Relaxed structures: amorphous Si11Te57S32

A learned potential made each cell by melting and quenching, and DFT then relaxed it at 0 K.

A cell of the glass, with its volume free (32 S, 11 Si and 57 Te atoms), relaxed in r2SCAN+rVV10:
100
Lattice="14.8352 0 0 0 14.8352 0 0 0 14.8352" pbc="T T T"
S 9.518 4.812 0.009
Te 4.727 13.852 0.112
Si 11.93 8.247 0.283
Si 13.538 3.053 0.382
S 9.873 8.221 0.846
S 12.346 10.294 0.799
S 9.237 1.263 0.941
Te 3.803 10.057 0.932
S 0.649 3.746 0.998
S 9.024 11.753 1.189
S 6.537 6.159 1.255
S 13.195 6.839 1.276
Si 10.36 10.155 1.638
Te 0.188 0.069 1.708
Te 1.139 9.596 1.658
S 3.751 12.517 1.796
Te 4.608 1.765 1.86
S 12.135 3.469 1.963
Te 12.408 14.15 2.432
Te 2.036 7.322 3.049
S 7 9.251 3.103
Te 6.526 0.353 3.212
S 4.634 3.811 3.287
S 10.363 10.139 3.748
Te 12.641 2.066 3.864
Te 12.654 8.959 4.181
Te 1.298 13.996 4.237
Te 8.173 7.686 4.432
Te 6.079 10.914 4.719
Te 2.804 11.437 4.682
Te 13.454 13.251 4.891
Te 9.451 3.787 5.053
Te 5.928 6.267 5.074
Te 0.381 7.562 5.219
Te 10.371 12.788 5.243
Te 3.345 3.316 5.279
Te 4.977 14.258 5.301
Te 13.713 4.2 5.608
Te 1.484 9.881 6.5
Te 8.416 0.923 6.604
Te 11.571 8.525 6.655
S 10.61 14.76 6.738
Te 5.051 1.76 6.809
Te 11.446 5.222 6.862
Te 7.801 4.844 7.024
Te 7.291 10.108 7.167
Te 5.096 8.188 7.286
Te 13.708 1.994 7.634
Te 11.613 11.267 7.571
Te 14.695 12.539 7.694
S 2.181 13.641 7.652
S 3.168 6.168 7.795
Te 1.456 2.74 8.357
Te 7.15 14.475 8.825
Te 9.29 3.057 8.899
Te 0.057 8.046 9.184
Te 13.213 5.844 9.339
Te 13.214 14.37 9.271
Te 2.42 0.341 9.442
Te 6.223 6.842 9.449
Te 3.452 10.107 9.459
Te 10.504 7.255 9.776
Te 2.35 6.096 10.007
Te 7.968 8.886 10.011
Te 7.028 2.024 10.216
Te 12.571 10.014 10.229
S 4.04 4.112 10.482
Te 10.199 11.524 10.648
Te 0.478 11.314 10.774
Te 9.671 4.975 11.013
Te 3.391 12.464 11.175
Te 3.868 8.531 11.753
Te 14.192 13.645 11.915
S 4.234 1.269 12.246
Si 3.28 3.15 12.199
S 1.12 3.048 12.262
S 10.025 1.901 12.725
S 9.65 10.557 12.846
Te 5.308 10.783 12.839
S 6.836 6.492 12.896
S 12.324 7.654 13.106
Te 0.871 9.924 13.254
S 8.078 13.741 13.366
Te 2.427 14.433 13.361
S 0.738 6.346 13.484
S 12.782 4.26 13.607
S 6.892 3.172 13.931
Si 1.42 4.341 13.93
Si 9.683 0.204 13.96
S 3.54 4.319 14.006
Si 9.523 12.292 14.011
S 11.227 13.592 14.001
Si 13.533 6.192 14.096
Si 8.956 2.828 14.341
Si 7.435 5.165 14.445
S 13.527 1.115 14.481
Si 5.89 7.505 14.545
S 3.783 7.62 14.54
S 6.665 9.473 14.635
Te 0.601 12.402 14.643

A cell of the glass, with its volume free (32 S, 11 Si and 57 Te atoms), relaxed in r2SCAN+rVV10:
100
Lattice="14.7218 0 0 0 14.7218 0 0 0 14.7218" pbc="T T T"
S 13.342 13.275 0.324
S 11.882 9.926 0.421
Te 10.761 4.366 0.537
Te 3.784 10.872 0.476
Te 7.024 4.48 0.569
Si 11.637 14.563 0.583
Te 1.197 8.076 0.656
S 0.311 2.697 0.906
S 3.928 2.542 0.993
S 10.173 13.037 0.966
Si 11.985 11.883 1.245
Te 4.387 5.036 1.387
Te 12.408 6.225 1.723
Te 6.743 14.66 1.732
S 5.543 7.624 1.824
Te 6.726 11.802 1.932
S 12.108 1.038 2.25
S 9.252 8.711 2.439
S 1.595 5.443 2.458
Te 10.171 2.595 2.616
S 2.921 13.909 2.584
Si 0.929 3.485 2.787
Te 3.355 10.06 3.131
S 12.35 11.447 3.269
Te 7.203 8.989 3.611
Te 7.961 4.833 3.74
Te 5.015 14.292 3.815
S 2.27 2.269 3.922
Te 10.551 7.079 3.891
Te 1.784 12.242 3.883
S 13.992 3.444 4.159
Te 14.314 7.888 4.161
Te 10.308 12.864 4.159
Te 5.402 3.731 4.272
Te 8.346 0.491 4.815
Te 2.035 6.53 4.835
S 14.277 0.084 5.115
Si 0.528 1.996 5.091
Te 8.237 11.061 5.565
Te 14.589 9.944 5.9
Te 11.384 4.788 6.143
S 11.557 12.869 6.252
Te 5.225 7.545 6.394
Te 4.142 11.555 6.365
Te 8.683 4.547 6.538
Te 10.305 8.972 6.49
Te 5.701 2.233 6.617
Te 2.373 8.587 7.008
Si 0.013 0.238 7.188
Te 9.562 1.209 7.222
S 1.015 2.123 7.162
Te 12.187 7.019 7.626
Te 6.181 9.977 7.634
S 0.985 13.173 7.886
Te 3.967 3.888 7.996
Te 9.935 13.309 8.009
Te 1.414 6.442 8.391
Te 4.335 13.539 8.444
S 13.171 0.302 8.618
Te 5.559 5.91 8.929
Te 9.408 9.68 9.106
S 12.871 11.442 9.059
Te 6.858 12.844 9.147
Si 14.06 13.198 9.264
Te 7.686 2.716 9.893
S 11.484 2.702 10.002
S 0.12 4.031 10.132
Te 10.903 7.643 10.283
Te 1.934 10.051 10.317
S 1.956 1.087 10.435
Te 4.322 1.12 10.957
Te 9.831 4.26 11.047
Te 1.643 7.471 11.098
Te 5.71 8.725 11.128
Si 13.029 3.54 11.199
Si 12.948 11.563 11.198
S 14.371 13.157 11.367
Si 1.003 2.667 11.529
Te 6.048 4.507 11.527
Te 7.726 0.292 11.604
Te 4.271 11.036 11.696
S 7.773 6.095 11.919
S 12.191 5.233 12.109
S 13.448 9.699 12.057
S 11.09 11.92 12.181
Te 7.156 11.998 12.325
S 13.92 2.006 12.433
S 10.133 8.487 12.66
S 2.317 3.691 12.865
Te 4.294 7.135 12.872
Si 11.55 9.992 13.022
Te 4.067 14.285 13.314
S 11.115 0.901 13.52
Te 8.776 1.403 13.939
S 1.887 0.338 13.961
Te 14.024 6.705 14.015
Te 6.875 7.2 14.534
Te 8.017 10.527 14.535
Te 1.117 10.67 14.491
Si 2.173 2.382 14.591

A cell of the glass, with its volume free (32 S, 11 Si and 57 Te atoms), relaxed in r2SCAN+rVV10:
100
Lattice="14.7784 0 0 0 14.7784 0 0 0 14.7784" pbc="T T T"
Te 0.405 8.285 0.06
S 7.816 8.81 0.235
Te 11.704 6.79 0.314
Si 2.203 14.15 0.343
S 5.522 6.149 0.438
Si 6.562 10.56 0.388
Te 10.816 11.062 0.421
S 3.254 12.328 0.605
Te 11.051 14.094 0.584
S 3.346 0.995 1.147
Si 1.285 11.633 1.162
S 0.34 13.601 1.182
Te 10.907 2.326 1.277
Si 6.224 7.947 1.323
S 4.864 9.598 1.286
S 8.481 2.726 1.38
S 7.413 12.176 1.458
Te 7.419 0.646 1.903
Te 14.358 4.987 1.891
Te 12.919 10.157 2.07
Si 4.974 5.858 2.479
S 1.271 3.365 2.708
Te 10.17 6.687 2.718
Te 9.154 11.031 2.843
S 3 6.505 2.922
S 1.203 10.493 2.867
S 4.849 3.826 3.047
S 14.548 6.988 3.175
S 6.391 7.225 3.34
Si 2.848 4.492 3.57
Te 4.108 13.588 3.626
Te 11.326 8.984 3.971
Te 11.426 14.225 4.315
Te 13.528 1.229 4.361
Te 7.549 0.61 4.682
Te 0.968 12.594 4.908
Te 6.981 11.028 5.072
Te 4.203 11.291 5.078
Te 8.498 3.598 5.179
Te 12.654 3.863 5.166
Te 4.783 0.828 5.407
S 2.48 4.122 5.629
Te 8.972 6.352 5.671
Te 13.991 6.885 5.663
S 1.539 7.941 5.778
Te 13.738 11.006 6.066
Te 4.393 5.256 6.571
Te 1.204 0.034 6.743
Te 11.8 12.871 6.708
S 9.507 9.549 6.883
Te 11.15 6.078 7.388
S 6.09 8.631 7.372
Te 13.917 3.149 7.573
Te 7.39 12.362 7.617
Te 7.724 2.131 7.708
Te 2.692 7.275 7.69
Te 10.283 1.151 7.992
Si 7.738 9.883 8.029
Te 3.478 14.245 8.17
Te 14.362 5.737 8.453
Te 11.277 8.824 8.475
S 0.774 11.381 8.765
S 7.218 5.666 8.98
Si 6.453 7.672 9.227
Te 11.226 3.202 9.62
S 6.635 0.809 9.834
Te 1.018 9.208 9.808
Te 10.83 11.674 10.034
S 4.411 3.554 10.093
S 7.791 9.115 10.067
Te 4.47 11.146 10.066
Te 14.133 14.682 10.058
Te 2.161 12.756 10.282
Si 5.712 5.209 10.42
S 4.754 7.134 10.429
Te 0.682 2.306 10.468
Te 7.515 13.522 10.512
Te 13.283 8.59 11.077
Te 10.314 14.38 11.202
Te 9.987 5.914 11.347
Te 1.232 5.971 11.306
Te 9.294 2.513 11.577
Te 12.902 11.288 11.878
Si 4.84 3.237 12.188
S 6.405 4.676 12.366
S 13.952 5.439 12.4
Te 13.477 2.983 12.628
Te 4.348 10.077 12.557
Te 13.014 14.371 12.689
Te 10.7 8.146 12.843
S 5.367 1.289 12.87
S 2.064 0.08 13.112
S 3.109 3.532 13.424
S 6.123 11.568 13.372
Te 10.512 4.211 13.625
Te 2.475 7.071 13.649
Te 8.924 13.843 13.585
Si 3.479 1.49 13.86
S 0.429 10.662 14.2
S 14.332 2.522 14.7

A cell of the glass, with its volume free (32 S, 11 Si and 57 Te atoms), relaxed in r2SCAN+rVV10:
100
Lattice="14.8233 0 0 0 14.8233 0 0 0 14.8233" pbc="T T T"
S 6.431 11.698 0.074
Te 7.423 8.027 0.158
S 10.195 11.831 0.704
Te 11.238 9.783 0.763
Te 13.175 0.694 0.912
Te 10.461 3.061 1.183
Te 2.345 14.817 1.304
Te 4.958 2.24 1.373
S 1.653 6.211 1.483
Te 8.405 0.124 1.677
Te 9.602 7.459 1.7
Si 0.137 7.734 1.739
Te 8.003 4.368 1.903
S 13.048 6.92 1.879
Si 6.224 11.927 2.181
Te 0.345 1.673 2.484
S 4.923 7.761 2.767
Te 14.035 10.925 2.792
Te 12.129 13.461 2.77
S 4.308 11.361 2.964
S 6.622 13.867 2.961
S 7.381 10.365 3.115
S 0.719 9.019 3.329
Si 5.415 9.656 3.618
Te 12.522 2.939 3.941
Te 11.683 10.021 4.206
S 2.904 3.254 4.388
Te 10.526 5.22 4.362
S 3.452 14.739 4.474
S 6.147 2.256 4.609
Te 8.849 7.556 4.675
S 13.374 14.031 4.741
Si 4.368 7.307 4.773
S 2.324 6.73 4.96
Te 0.463 12.479 5.084
Te 9.914 0.991 5.156
Si 4.193 1.746 5.281
Te 9.243 13.118 5.503
S 5.271 5.547 5.578
Si 3.208 4.936 5.699
S 4.99 9.169 5.659
Te 14.167 2.466 6.156
Te 7.947 2.6 6.319
Te 6.132 12.83 6.482
Si 2.971 14.386 6.541
S 13.986 8.13 6.702
Te 11.631 5.854 6.821
Te 12.336 10.315 6.825
Te 14.464 5.13 7.021
S 0.926 14.169 6.977
S 3.87 1.349 7.347
S 3.836 12.608 7.303
S 2.35 4.389 7.538
Te 7.723 7.257 7.455
Te 8.954 9.913 7.868
Te 10.556 12.562 7.854
Te 12.339 1.244 7.991
S 4.143 7.499 8.348
S 1.609 10.057 8.34
Te 7.127 14.581 8.393
Te 10.33 3.811 8.491
Si 14.753 8.727 8.558
Te 6.562 10.56 9.185
Si 2.531 8.433 9.37
Te 3.929 5.401 9.593
Te 8.856 5.968 9.65
S 0.871 7.108 9.569
S 13.287 9.612 9.836
Te 11.547 7.739 9.87
Te 6.691 3.027 10.143
Te 13.809 1.856 10.256
S 13.521 13.034 10.334
Te 5.866 13.459 10.547
S 0.082 14.477 10.547
Te 2.498 2.227 10.581
Te 9.142 1.976 11.059
Te 12.762 5.582 11.122
S 3.173 9.19 11.253
Te 4.96 1.339 11.561
S 5.313 6.339 11.571
Te 7.19 9.307 11.601
Te 9.463 10.904 11.893
Te 8.675 14.113 12.07
Si 3.669 7.401 12.314
Te 12.502 12.453 12.512
S 1.922 6.181 12.683
Te 11.039 8.788 12.9
Te 11.251 14.812 13.115
Te 2.06 1.134 13.41
Te 11.117 4.301 13.565
Te 12.995 6.372 14.002
Te 4.6 13.078 14.056
Te 3.525 3.451 14.257
S 3.968 8.088 14.325
Te 2.547 11.185 14.347
Te 6.863 0.99 14.415
Te 7.051 5.294 14.354
Si 1.995 7.26 14.513
S 0.416 8.718 14.629
Te 0.557 13.118 14.681

A cell of the glass, with its volume free (32 S, 11 Si and 57 Te atoms), relaxed in r2SCAN+rVV10:
100
Lattice="14.7421 0 0 0 14.7421 0 0 0 14.7421" pbc="T T T"
Te 8.832 1.784 0.028
Te 11.116 5.086 0.157
Te 6.796 5.536 0.425
Te 1.214 11.94 0.597
Te 8.676 12.477 1.234
Te 5.201 11.585 1.344
Te 7.375 8.311 1.539
Te 10.645 14.382 1.489
Si 3.517 3.99 1.922
Te 8.961 4.654 2.017
Te 13.038 5.962 1.973
S 4.849 2.403 2.147
Te 14.394 10.319 2.139
Te 5.82 13.871 2.668
Te 3.177 14.74 2.828
S 14.555 0.321 2.9
S 1.623 3.729 2.92
S 4.108 5.812 2.918
Te 11.651 8.244 2.924
S 12.795 11.94 2.977
S 11.799 2.155 3.301
S 2.376 12.4 3.359
Te 9.374 10.814 3.598
S 0.958 7.233 3.653
Te 7.199 2.72 3.915
Si 2.24 5.525 3.891
Te 7.6 7.166 4.015
Si 14.006 13.342 4.034
Te 11.324 4.367 4.248
Si 13.412 1.338 4.471
Te 6.557 9.918 4.724
S 1.002 12.409 4.905
Te 10.265 7.332 5.103
Te 4.675 2.413 5.327
S 12.804 14.259 5.522
S 14.335 2.728 5.661
Te 9.526 12.54 5.734
Si 0.857 7.078 5.787
Te 9.239 3.099 5.895
S 4.662 8.764 5.878
S 2.213 5.458 6.029
Te 1.977 0.858 6.155
S 3.954 14.1 6.424
Te 6.859 12.323 6.526
S 13.644 6.756 6.602
S 8.405 5.131 6.75
S 12.699 10.243 6.678
S 1.302 8.914 6.782
S 7.675 8.387 7.393
Si 14 8.718 7.396
Si 5.637 8.056 7.653
Te 3.543 12.079 7.664
Te 7.421 0.66 7.808
Te 5.479 2.637 7.939
S 5.161 5.992 8.084
Te 2.023 2.095 8.613
Te 13.954 1.758 8.655
Si 12.329 10.517 8.802
Te 0.617 12.467 8.779
Te 11.487 3.813 9.182
S 4.512 8.862 9.341
Te 9.486 7.894 9.399
Te 8.725 4.902 9.477
S 1.87 6.281 9.49
S 13.642 8.924 9.477
S 10.329 10.405 9.452
S 12.919 12.442 9.458
Si 3.939 6.821 9.611
Te 7.146 11.491 9.585
Te 4.739 12.883 10.008
Te 10.209 14.466 10.025
Te 7.63 0.552 10.625
Te 1.445 13.842 11.026
Te 13.821 0.985 11.364
Si 2.203 5.625 11.516
Te 11.337 7.279 11.521
Te 2.019 9.915 11.505
S 2.078 3.479 11.602
S 4.301 6.125 11.599
Te 11.547 2.825 11.762
Te 10.705 12.61 12.096
Te 8.96 5.238 12.309
Te 7.538 11.08 12.369
Te 13.733 4.99 12.665
Te 0.043 11.496 12.669
S 0.975 6.579 12.933
Te 6.114 8.751 12.911
Te 6.954 3.344 13.159
S 13.413 9.379 13.412
Te 9.782 8.224 13.567
Te 4.21 12.618 13.58
Te 7.632 14.302 13.627
Si 1.838 3.078 13.703
Te 4.589 0.577 13.76
Te 3.576 9.335 13.815
Te 12.254 14.165 13.805
S 2.06 1.022 14.086
S 14.575 3.448 14.375
Te 11.462 10.362 14.392
S 3.318 4.387 14.559

A cell of the glass, with its volume free (32 S, 11 Si and 57 Te atoms), relaxed in r2SCAN+rVV10:
100
Lattice="14.8445 0 0 0 14.8445 0 0 0 14.8445" pbc="T T T"
Te 2.799 1.359 0.034
Si 13.942 9.61 0.044
S 13.875 14.062 0.063
S 0.254 7.874 0.559
Te 8.493 14.614 0.728
Te 3.914 6.251 0.861
Si 14.618 12.218 0.857
S 13.154 2.368 1.149
Te 9.472 2.696 1.329
Te 8.408 10.948 1.511
S 13.171 10.784 1.64
Si 13.486 0.353 1.845
Te 8.738 7.694 2.178
Te 2.883 10.113 2.152
S 1.064 4.394 2.334
S 10.705 4.646 2.301
Te 5.157 8.405 2.265
S 1.247 12.634 2.255
Si 14.477 2.844 2.742
S 11.945 14.2 2.849
Te 5.558 3.768 2.88
S 0.343 0.857 3.095
Te 4.443 12.266 3.052
Te 3.833 1.624 3.265
S 9.164 5.548 3.27
Te 6.759 11.025 3.799
Te 7.069 14.667 3.876
S 14.354 7.197 4.109
Si 0.253 5.202 4.15
Te 10.057 9.259 4.171
Te 11.157 1.319 4.325
Te 7.658 2.565 4.321
S 13.595 3.734 4.464
Te 14.656 11.834 4.705
Te 4.723 7.263 4.94
S 4.208 1.078 5.624
Te 9.091 13.866 5.641
S 1.567 5.399 5.834
Te 11.199 7.604 5.941
Si 0.536 7.257 6.003
Te 1.771 13.163 6.042
S 10.483 3.278 6.129
S 1.633 9.058 6.22
Te 7.359 6.023 6.25
S 12.38 0.544 6.369
Te 0.71 1.011 6.637
S 13.379 10.724 6.555
S 2.932 2.199 6.721
Te 4.928 9.419 6.672
Te 7.624 9.754 7.329
Si 11.874 2.397 7.352
Te 7.469 12.521 7.506
Te 7.317 1.706 7.594
Si 14.813 9.5 7.556
S 13.53 3.739 7.832
S 14.169 7.431 7.751
Te 5.953 4.186 7.912
Te 9.647 6.301 7.935
S 3.987 14.182 8.397
S 0.258 0.699 8.907
Te 0.084 12.852 8.993
Te 3.693 6.691 9.119
S 11.367 1.97 9.425
S 0.426 10.272 9.435
Te 2.132 4.533 9.719
Te 11.067 12.826 9.671
Si 12.798 3.497 9.811
Te 10.697 10.137 9.794
Te 2.992 12.743 9.84
Te 7.66 7.372 9.914
Te 3.934 2.457 10.021
Te 8.187 1.205 10.14
Te 5.664 10.954 10.392
Te 7.943 4.653 10.528
S 12.028 5.328 10.605
Te 13.297 13.196 11.24
S 6.311 0.181 11.33
S 14.175 3.062 11.41
Te 4.924 6.964 11.7
Te 7.358 12.841 11.654
S 0.181 6.581 12.029
Si 13.569 5.008 12.054
Te 2.734 14.596 12.137
Te 9.114 10.025 12.168
Te 5.191 3.734 12.312
Te 4.134 9.609 12.345
Te 9.193 5.415 13.023
Te 9.903 14.301 13.18
Te 10.281 2.894 13.511
S 12.548 8.689 13.577
Te 2.782 3.87 13.703
Te 10.69 11.648 13.738
Si 13.943 7.078 13.807
Te 3.214 12.472 13.813
S 0.281 11.099 13.935
S 12.944 5.221 14.088
Te 6.59 5.797 14.495
Te 6.416 9.963 14.496
Te 5.76 1.01 14.833
Te 5.818 13.044 14.799
